Relaxed surfaces of Cd2Te2O7 (P-1)

Miller indices refer to the conventional cell with roughly a = 7.4 Å, b = 8.3 Å, c = 10.0 Å, alpha = 87.0°, beta = 78.8°, gamma = 77.2°. A slab's termination, or an adsorbate's site, needn't be the most stable one. Unless it was free, the lattice is the bulk crystal's, which may come from another functional.

A (001) slab (16 Cd, 56 O and 16 Te atoms), relaxed in r2SCAN with the first 46 atoms held:
88
Lattice="7.4458 0 0 1.8527 8.1473 0 0 0 33.8902" pbc="T T F"
Cd 1.932 0.087 12.029
Cd 5.655 0.087 12.029
O 3.881 1.347 12.687
O 7.419 1.352 12.664
O 7.726 3.908 13.129
Cd 5.604 5.19 13.141
Cd 1.935 5.416 13.094
O 3.514 3.885 13.339
O 3.793 6.793 13.623
O 7.534 6.757 13.73
O 5.649 2.811 14.223
Te 3.775 2.303 14.327
Te 7.527 2.359 14.258
O 1.916 1.709 14.424
O 4.231 0.533 15.226
O 7.076 0.631 15.295
O 5.362 5.75 15.391
O 2.217 5.905 15.526
Te 3.846 6.9 15.508
Te 7.549 7.44 15.458
O 7.651 3.277 15.881
O 3.702 3.015 16.064
Cd 5.703 4.127 16.867
Cd 1.945 4.28 17.023
O 3.946 5.393 17.826
O 7.443 5.131 18.009
Te 7.545 0.968 18.432
Te 3.802 1.507 18.382
O 5.431 2.503 18.365
O 2.286 2.658 18.499
O 8.018 7.777 18.596
O 3.417 7.874 18.664
O 5.732 6.699 19.466
Te 7.566 6.049 19.632
Te 3.873 6.104 19.563
O 1.999 5.597 19.668
O 7.559 1.651 20.16
O 3.855 1.615 20.268
O 4.134 4.523 20.552
Cd 2.044 3.218 20.749
Cd 5.712 2.992 20.796
O 7.368 4.5 20.761
O 3.767 7.061 21.203
O 7.674 7.056 21.226
Cd 0.141 0.174 21.862
Cd 3.863 0.174 21.862
Cd 7.55 4.368 7.75
O 0.591 2.306 8.007
O 2.015 5.24 8.063
O 5.559 4.951 8.235
Te 5.552 0.807 8.549
Te 1.953 1.118 8.522
O 3.608 2.063 8.525
O 6.12 7.565 8.804
O 8.912 7.733 8.881
O 3.825 6.571 9.672
Te 5.637 5.895 9.842
Te 1.969 5.993 9.758
O 7.528 5.408 9.977
O 5.711 1.58 10.247
O 1.738 1.53 10.364
O 2.237 4.409 10.769
Cd 3.776 2.85 10.857
Cd 7.562 3.09 10.977
O 5.418 4.362 10.982
O 5.746 6.944 11.415
O 1.854 6.961 11.396
O 5.794 1.447 22.494
O 1.902 1.464 22.475
O 2.23 4.046 22.909
Cd 7.532 5.318 22.913
Cd 3.872 5.558 23.033
O 5.411 3.999 23.121
O 5.91 6.877 23.526
O 1.937 6.827 23.643
O 7.565 3 23.914
Te 2.01 2.512 24.048
Te 5.679 2.415 24.132
O 3.823 1.836 24.218
O 6.182 0.675 25.01
O 1.528 0.843 25.086
Te 2.096 7.601 25.341
O 4.04 6.345 25.365
Te 5.695 7.289 25.368
O 2.089 3.457 25.655
O 5.633 3.168 25.828
O 7.056 6.102 25.884
Cd 7.543 4.04 26.14

A (001) slab (16 Cd, 56 O and 16 Te atoms), relaxed in r2SCAN with the first 50 atoms held:
88
Lattice="7.4458 0 0 1.8527 8.1473 0 0 0 34.2013" pbc="T T F"
O 1.835 6.974 11.526
O 5.743 6.969 11.549
Cd 1.932 0.087 12.184
Cd 5.655 0.087 12.184
O 3.881 1.347 12.842
O 7.419 1.352 12.82
Cd 1.935 5.416 13.249
O 7.726 3.908 13.284
Cd 5.604 5.19 13.296
O 3.514 3.885 13.494
O 3.793 6.793 13.778
O 7.534 6.757 13.886
Te 7.527 2.359 14.414
O 5.649 2.811 14.378
Te 3.775 2.303 14.482
O 1.916 1.709 14.58
O 4.231 0.533 15.382
O 7.076 0.631 15.45
O 5.362 5.75 15.546
Te 7.549 7.44 15.613
O 2.217 5.905 15.681
Te 3.846 6.9 15.664
O 7.651 3.277 16.037
O 3.702 3.015 16.22
Cd 5.703 4.127 17.023
Cd 1.945 4.28 17.178
O 3.946 5.393 17.982
O 7.443 5.131 18.165
Te 3.802 1.507 18.537
O 5.431 2.503 18.52
Te 7.545 0.968 18.588
O 2.286 2.658 18.655
O 8.018 7.777 18.751
O 3.417 7.874 18.819
O 5.732 6.699 19.622
Te 3.873 6.104 19.719
O 1.999 5.597 19.823
Te 7.566 6.049 19.788
O 7.559 1.651 20.316
O 3.855 1.615 20.423
O 4.134 4.523 20.707
Cd 2.044 3.218 20.905
O 7.368 4.5 20.917
Cd 5.712 2.992 20.952
O 3.767 7.061 21.359
O 7.674 7.056 21.382
Cd 0.141 0.174 22.017
Cd 3.863 0.174 22.017
O 1.905 1.439 22.653
O 5.813 1.433 22.675
Cd 3.641 4.22 7.94
O 1.94 5.402 8.141
O 3.352 2.156 8.21
O 5.526 4.996 8.381
Te 5.593 0.832 8.691
Te 1.783 1.163 8.7
O 7.776 2.343 8.681
O 6.095 7.631 8.924
O 8.908 7.808 9.079
O 3.787 6.585 9.821
Te 1.897 6.022 9.886
Te 5.646 5.957 9.965
O 7.505 5.486 10.113
O 5.535 1.59 10.391
O 2.024 1.517 10.542
O 2.225 4.394 10.794
Cd 7.556 3.146 10.922
O 5.423 4.404 11.109
Cd 3.786 2.905 11.196
Cd 3.862 5.503 23.006
O 2.225 4.004 23.092
Cd 7.538 5.262 23.279
O 5.423 4.013 23.407
O 5.623 6.89 23.659
O 2.113 6.818 23.81
O 7.588 2.922 24.088
Te 2.002 2.451 24.236
Te 5.751 2.386 24.315
O 3.861 1.823 24.381
O 6.185 0.599 25.122
O 1.553 0.776 25.278
O 7.318 6.065 25.521
Te 5.865 7.244 25.501
Te 2.055 7.576 25.51
O 2.122 3.412 25.82
O 4.296 6.252 25.991
O 5.708 3.005 26.06
Cd 4.007 4.188 26.261

A (01-1) slab (16 Cd, 56 O and 16 Te atoms), relaxed in r2SCAN with the first 38 atoms held:
88
Lattice="7.4458 0 0 3.6613 12.8252 0 0 0 28.8627" pbc="T T F"
Te 5.505 9.64 11.532
O 7.461 2.878 11.602
Te 9.257 9.657 11.618
O 5.675 4.974 11.654
O 5.611 11.512 11.851
O 9.149 11.526 11.87
O 7.379 9.394 11.988
O 5.147 2.738 13.019
O 2.302 2.853 12.988
O 7.437 0.297 13.436
O 5.243 9.383 13.379
O 3.696 0.356 13.533
O 3.947 6.409 13.523
O 7.092 6.611 13.492
O 9.455 9.528 13.532
Te 3.681 2.119 14.119
Cd 5.51 11.833 14.153
Te 5.576 5.783 14.298
Cd 9.288 11.723 14.356
Cd 7.333 8.696 14.506
Te 7.384 1.812 14.565
Te 1.833 5.475 14.744
Cd 3.665 8.587 14.71
O 1.567 1.185 15.339
O 9.264 7.238 15.33
O 7.166 10.891 15.331
O 5.868 0.983 15.371
O 5.523 7.298 15.426
O 3.932 11.037 15.484
O 7.813 4.856 15.844
O 3.212 4.741 15.875
O 9.242 11.026 16.874
O 3.565 8.908 17.011
O 7.472 8.894 16.993
O 7.284 2.621 17.209
Te 7.364 10.762 17.244
O 5.498 4.716 17.26
Te 3.671 10.779 17.331
O 5.594 5.333 7.165
Te 5.41 6.939 8.141
Cd 7.468 4.543 8.403
Cd 3.885 4.095 8.524
Te 7.457 10.537 8.605
O 1.757 3.499 9.043
O 7.043 6.613 9.025
O 7.51 12.303 9.003
O 3.95 6.236 9.081
O 5.866 3.441 9.285
O 5.925 9.982 9.571
O 8.855 9.829 9.651
O 1.87 1.299 10.744
O 3.734 3.329 10.685
O 5.567 1.278 10.848
Te 1.841 3.152 11.011
O 5.413 7.842 11.015
O 3.647 9.975 11.037
Te 5.62 3.135 11.141
Cd 3.725 0.051 11.183
Cd 7.421 0.026 11.268
O 1.717 4.992 11.332
Cd 3.659 6.378 11.317
Cd 7.409 6.608 11.287
O 9.37 7.805 11.365
Cd 1.855 1.217 17.545
O 3.797 2.602 17.531
O 7.252 12.614 17.497
Cd 5.55 0.987 17.575
Cd 5.539 7.569 17.595
Te 7.34 4.46 17.722
Cd 9.234 7.544 17.68
O 5.528 10.445 17.825
O 3.763 12.578 17.848
Te 3.673 4.443 17.852
O 7.393 6.316 18.015
O 3.644 6.295 18.119
O 1.78 4.266 18.178
O 7.766 10.591 19.211
O 3.25 10.437 19.292
O 7.094 4.153 19.577
O 5.917 0.981 19.837
O 1.564 1.358 19.782
O 3.757 4.096 19.82
O 9.111 8.117 19.86
Cd 1.629 3.5 20.339
Te 9.164 9.883 20.258
Cd 5.492 3.051 20.46
Te 7.55 0.655 20.722
O 7.366 2.261 21.697

A (2-10) slab (32 Cd, 112 O and 32 Te atoms), relaxed in r2SCAN with the first 80 atoms held:
176
Lattice="10.0212 0 0 -2.2907 19.6117 0 0 0 27.2979" pbc="T T F"
O 3.154 9.358 11.247
O 3.471 12.611 11.315
O -1.888 17.58 11.347
O 4.482 2.444 11.381
O 1.802 1.564 11.517
O 8.649 4.334 11.55
O -0.685 7.68 11.497
O 7.613 14.172 11.568
O 2.254 18.735 11.611
O 6.828 6.593 11.783
Te 5.751 14.074 11.877
Te 2.858 3.087 12.045
Te 1.774 12.963 12.041
Cd -0.191 19.016 12.031
Cd 5.947 0.792 12.063
Cd 0.29 5.74 12.131
Te 3.656 6.769 12.076
Cd 0.988 9.433 12.105
Cd -0.855 15.546 12.131
Cd 9.613 2.046 12.157
Te 6.945 4.71 12.187
Te 7.743 8.392 12.218
Cd 4.654 10.688 12.2
Cd 8.502 12.075 12.232
Te 6.536 18.128 12.222
Te 2.559 17.017 12.386
O 3.773 4.887 12.48
O 1.952 7.146 12.713
O 8.799 9.916 12.746
O 6.057 12.356 12.652
O 0.698 16.919 12.695
O 1.265 3.799 12.766
O 6.119 9.036 12.882
O 0.177 13.511 12.916
O 4.84 18.48 12.948
O 7.447 2.122 13.016
O 7.543 19.411 13.164
O 2.037 11.506 13.302
O 2.729 14.286 13.26
O 6.804 16.609 13.421
O 3.369 2.644 13.877
O 7.444 4.966 14.038
O 8.136 7.746 13.996
O 0.34 19.453 14.134
O 5.334 0.773 14.35
O 2.726 17.131 14.282
O -0.025 5.741 14.382
O 4.055 10.217 14.416
O -1.112 15.453 14.532
O 9.476 2.333 14.603
O 4.117 6.897 14.646
O 1.374 9.337 14.552
O 8.221 12.107 14.585
O 6.4 14.366 14.818
Te 7.614 2.235 14.912
Te 3.637 1.124 15.076
Cd 1.672 7.177 15.066
Cd 5.519 8.565 15.098
Te 2.43 10.86 15.08
Te 3.228 14.542 15.111
Cd 0.56 17.206 15.141
Cd 1.008 3.707 15.166
Cd -0.836 9.819 15.192
Te 6.518 12.483 15.222
Cd -0.138 13.513 15.166
Cd 4.226 18.461 15.235
Cd 0.343 0.236 15.267
Te 8.399 6.289 15.257
Te 7.315 16.165 15.253
Te 4.422 5.179 15.421
O 3.345 12.659 15.515
O 7.92 0.517 15.687
O 2.561 5.081 15.73
O 1.524 14.919 15.748
O 0.837 11.572 15.801
O -1.65 17.689 15.781
O 5.691 16.809 15.917
O 2.04 1.672 15.951
O 6.703 6.641 15.983
O 7.019 9.895 16.051
O 0.146 18.439 7.247
O 5.762 4.248 7.495
O 2.992 5.788 7.705
O 7.995 9.564 7.984
O 6.5 12.096 8.13
O 3.513 1.309 8.323
O 0.945 3.805 8.258
O -0.086 13.412 8.332
O 7.579 19.587 8.278
O 7.944 5.977 8.404
O 2.562 13.828 8.398
Te 6.055 5.736 8.524
O 6.94 16.137 8.499
Te 1.411 18.982 8.462
O 2.689 10.899 8.66
O 1.801 16.45 8.717
O 5.167 18.392 8.679
Cd -1.307 17.507 8.768
O 6.776 1.357 8.851
Cd 0.492 11.397 8.936
Cd 1.456 1.63 9.042
Cd 4.996 2.752 9.036
Te 1.99 5.159 9.045
Cd 4.197 12.502 9.042
Te 1.099 14.779 9.013
Te 7.013 10.605 9.147
Cd 7.808 13.907 9.108
Te 5.246 16.523 9.124
Te 8.341 0.494 9.157
Cd 8.905 4.179 9.193
Cd 9.06 7.833 9.198
Te 2.868 9.17 9.346
O 0.967 9.1 9.496
O -0.58 15.545 9.637
O 9.272 2.074 9.781
O 0.474 5.953 9.777
O 0.061 18.988 9.797
O 5.286 10.487 9.864
O 6.185 4.568 10.028
O 8.307 11.599 10.045
O 5.562 14.025 9.983
O 2.695 3.774 10.162
O 3.092 6.466 10.262
O 7.372 8.953 10.401
O 1.493 14.51 10.889
O 8.297 0.01 10.982
O 5.562 16.8 10.993
O 0.794 11.675 11.096
O -0.642 7.577 16.202
O 4.611 2.453 16.305
O 1.876 19.243 16.316
O 8.681 4.743 16.409
O 2.801 10.299 16.897
O 7.081 12.787 17.036
O 7.478 15.478 17.136
O 4.612 5.227 17.314
O 1.866 7.654 17.252
O 3.988 14.685 17.27
O 4.887 8.765 17.434
O 0.091 0.265 17.501
O -0.322 13.299 17.521
O 0.901 17.179 17.517
O 0.732 3.708 17.661
O -0.815 10.152 17.801
Te 7.305 10.083 17.951
Cd 1.113 11.419 18.1
Cd 1.268 15.074 18.105
Te 1.833 18.759 18.141
Te 4.927 2.73 18.174
Cd 2.365 5.346 18.19
Te 3.16 8.647 18.151
Te 9.074 4.474 18.285
Cd 5.976 6.751 18.256
Te 8.184 14.093 18.253
Cd 5.177 16.5 18.262
Cd -1.304 17.622 18.256
Cd -0.34 7.856 18.362
O 3.398 17.896 18.447
Cd 1.459 1.745 18.53
O 5.006 0.861 18.619
O 8.372 2.803 18.581
O 7.485 8.354 18.638
Te 8.762 0.271 18.836
O 3.234 3.116 18.799
Te 4.119 13.517 18.774
O 7.612 5.424 18.9
O 2.229 13.275 18.894
O 0.238 5.841 18.966
O -0.793 15.448 19.04
O 6.66 17.943 18.975
O 0.303 19.277 19.02
O 3.673 7.157 19.168
O 2.178 9.689 19.314
O 7.181 13.464 19.592
O 4.411 15.005 19.803
O 0.006 0.814 20.051

A (010) slab (16 Cd, 56 O and 16 Te atoms), relaxed in r2SCAN with the first 43 atoms held:
88
Lattice="7.4458 0 0 -1.9317 9.8333 0 0 0 30.912" pbc="T T F"
Cd 3.702 0.968 11.509
O 1.691 5.7 11.574
Cd 0.034 1.013 11.736
O 5.64 5.881 11.838
O 1.503 8.418 12.468
O 5.715 8.628 12.493
Cd 3.692 4.887 12.68
Cd -0.065 4.73 12.831
O 5.357 0.99 13.018
O 2.123 1.2 13.043
O 5.432 3.737 13.673
Cd 3.593 8.604 13.775
O 1.935 3.917 13.937
Cd -0.075 8.649 14.002
O -0.012 2.074 14.124
O 3.352 6.349 14.316
O 0.207 6.213 14.469
Te 5.556 2.106 14.577
Te 1.862 2.174 14.633
O 3.721 2.266 15.228
O 5.524 8.001 15.337
O 1.783 8.108 15.374
Te 1.835 6.222 15.465
O 1.756 0.526 15.575
O 5.664 0.503 15.57
Te 5.538 6.267 16.005
O 6.007 3.127 16.314
O 1.406 3.058 16.411
Cd 1.774 9.689 16.829
Cd 5.497 9.689 16.829
O 4.073 6.488 17.247
O -0.528 6.419 17.344
Te -0.059 3.278 17.653
O -0.185 9.043 18.088
O 3.723 9.02 18.083
Te 3.644 3.324 18.193
O 3.697 1.437 18.284
O -0.044 1.545 18.321
O 1.758 7.28 18.43
Te 3.617 7.372 19.025
Te -0.076 7.44 19.081
O 5.273 3.332 19.189
O 2.128 3.196 19.342
O 3.743 8.093 7.332
O 6.109 1.934 7.656
Te 3.699 6.374 7.984
O 3.88 3.525 8.529
Cd 5.614 0.018 8.572
Te 5.625 3.108 9.029
Cd -0.091 9.416 9.029
O 2.196 6.48 9.135
O 5.096 6.448 9.27
O 1.906 9.039 9.836
O 5.383 9.086 9.886
O 1.887 1.47 9.951
Te 1.861 3.379 10.081
O 5.459 1.608 10.204
O -0.094 7.425 10.28
Te 1.778 7.418 10.886
Te 5.502 7.487 10.949
O 0.379 3.176 11.272
O 3.293 3.304 11.261
O 3.636 7.593 11.377
O 5.491 7.494 19.515
Cd 5.54 0.871 19.603
Cd 1.899 0.879 19.721
O 3.543 5.627 19.734
O 0.028 5.77 19.932
O 3.339 8.385 20.593
O 0.151 8.486 20.685
O -0.072 0.861 20.894
Cd 5.528 4.884 20.858
O 3.825 1.09 21.011
Cd 1.736 4.677 21.043
O -0.298 3.61 21.837
Cd 5.348 8.58 21.956
Cd 1.8 8.595 22.24
O 1.874 2.529 22.31
O 4.051 3.805 22.429
O 5.17 6.404 22.417
Te 0.02 1.887 22.465
O 2.137 6.226 22.546
Te 3.765 1.986 22.631
O 5.646 1.666 23.061
O 0.483 0.441 23.481
Te 3.693 6.343 23.599
O 3.597 8.202 23.592
O 3.339 0.585 23.709
